Relaxed surfaces of As3Al3BeI2 (C2221)

Miller indices refer to the conventional cell with roughly a = 5.5 Å, b = 29.0 Å, c = 5.5 Å. A slab's termination, or an adsorbate's site, needn't be the most stable one. Unless it was free, the lattice is the bulk crystal's, which may come from another functional.

A (010) slab (6 Al, 6 As, 2 Be and 4 I atoms), relaxed in r2SCAN+rVV10:
18
Lattice="5.564 0 0 0 5.5452 0 0 0 25.6574" pbc="T T F"
I 1.343 0.05 7.039
I 4.221 2.722 7.039
Be 0 1.386 8.687
Al 2.782 4.159 8.717
As 4.255 0.076 9.933
As 1.309 2.697 9.933
Al 2.782 1.386 11.379
Al 0 4.159 11.397
As 1.405 0 12.829
As 4.159 2.773 12.829
Al 0 1.386 14.26
Al 2.782 4.159 14.278
As 1.309 2.848 15.724
As 4.255 5.469 15.724
Al 2.782 1.386 16.941
Be 0 4.159 16.97
I 4.221 2.823 18.619
I 1.343 5.495 18.619

A (010) slab (12 Al, 12 As, 4 Be and 8 I atoms), relaxed in r2SCAN+rVV10 with the first 20 atoms held:
36
Lattice="5.564 0 0 0 5.5452 0 0 0 40.1291" pbc="T T F"
As 1.407 0 12.829
As 4.157 2.773 12.829
Al 0 1.386 14.237
Al 2.782 4.159 14.258
As 1.303 2.854 15.68
As 4.261 5.464 15.68
Al 2.782 1.386 16.867
Be 0 4.159 16.915
I 4.224 2.827 18.517
I 1.34 5.491 18.517
I 4.122 0.054 21.612
I 1.442 2.718 21.612
Be 2.782 1.386 23.214
Al 0 4.159 23.262
As 1.479 0.081 24.449
As 4.085 2.692 24.449
Al 0 1.386 25.871
Al 2.782 4.159 25.892
As 4.189 0 27.3
As 1.375 2.773 27.3
I 1.343 0.049 7.036
I 4.221 2.724 7.036
Be 0 1.386 8.685
Al 2.782 4.159 8.713
As 4.256 0.076 9.93
As 1.308 2.697 9.93
Al 2.782 1.386 11.375
Al 0 4.159 11.395
Al 2.782 1.386 28.734
Al 0 4.159 28.754
As 4.09 2.848 30.199
As 1.474 5.47 30.199
Al 0 1.386 31.416
Be 2.782 4.159 31.444
I 1.439 2.821 33.093
I 4.125 5.496 33.093
